Relaxed surfaces of CsNaIn2O4 (R-3m)

Miller indices refer to the conventional cell with roughly a = 3.3 Å, c = 36.4 Å. A slab's termination, or an adsorbate's site, needn't be the most stable one. Unless it was free, the lattice is the bulk crystal's, which may come from another functional.

A (0001) slab (2 Cs, 4 In, 2 Na and 8 O atoms), relaxed in r2SCAN:
16
Lattice="3.3402 0 0 0 5.7854 0 0 0 28.4961" pbc="T T F"
Cs 0 5.678 8.497
O 1.67 0.923 10.443
O 0 3.867 10.492
In 0 1.933 11.537
In 1.67 4.79 11.62
O 0 0.002 12.706
O 1.67 2.86 12.706
Na 1.67 0.964 14.248
Na 0 3.857 14.248
O 0 1.926 15.79
O 1.67 4.854 15.79
In 1.67 2.924 16.876
In 0 5.781 16.959
O 0 3.847 18.004
O 1.67 1.006 18.053
Cs 0 2.036 19.999

A (0001) slab with CO added as an adsorbate (1 C, 4 Cs, 8 In, 4 Na and 17 O atoms), relaxed in r2SCAN with the first 22 atoms held:
34
Lattice="3.3402 5.7854 0 -3.3402 5.7854 0 0 0 28.4961" pbc="T T F"
Cs 0 5.678 7.247
Cs 0 11.463 7.247
O 0 3.867 9.242
O -1.67 6.708 9.193
O 1.67 6.708 9.193
O 0 9.653 9.242
In 0 1.933 10.287
In 0 7.718 10.287
In -1.67 4.79 10.37
In 1.67 4.79 10.37
O 0 0.002 11.456
O 0 5.788 11.456
O -1.67 8.645 11.456
O 1.67 8.645 11.456
Na 0 3.857 12.998
Na -1.67 6.75 12.998
Na 1.67 6.75 12.998
Na 0 9.642 12.998
O 0 1.926 14.54
O -1.67 4.854 14.54
O 1.67 4.854 14.54
O 0 7.712 14.54
In 0 0.018 15.645
In -0.001 5.84 15.716
In -1.637 8.677 15.661
In 1.64 8.674 15.651
O -1.677 6.789 16.729
O 1.68 6.788 16.741
O 0.01 9.666 16.732
O 0.026 3.876 16.905
C 0.05 3.721 18.33
O -0.174 4.774 18.94
Cs 0.013 7.797 18.927
Cs 0.049 0.152 18.989

A (0001) slab (4 Cs, 8 In, 4 Na and 16 O atoms), relaxed in r2SCAN with the first 22 atoms held:
32
Lattice="3.3402 5.7854 0 -3.3402 5.7854 0 0 0 28.4961" pbc="T T F"
Cs 0 5.678 7.247
Cs 0 11.463 7.247
O 0 3.867 9.242
O -1.67 6.708 9.193
O 1.67 6.708 9.193
O 0 9.653 9.242
In 0 1.933 10.287
In 0 7.718 10.287
In -1.67 4.79 10.37
In 1.67 4.79 10.37
O 0 0.002 11.456
O 0 5.788 11.456
O -1.67 8.645 11.456
O 1.67 8.645 11.456
Na 0 3.857 12.998
Na -1.67 6.75 12.998
Na 1.67 6.75 12.998
Na 0 9.642 12.998
O 0 1.926 14.54
O -1.67 4.854 14.54
O 1.67 4.854 14.54
O 0 7.712 14.54
In 0 0.014 15.578
In -1.65 2.917 15.696
In 1.65 2.917 15.697
In 0 5.779 15.707
O 0 3.868 16.756
O -1.684 6.759 16.806
O 1.685 6.759 16.806
O 0 9.674 16.792
Cs 0.003 0.027 18.828
Cs 0.002 7.744 18.754
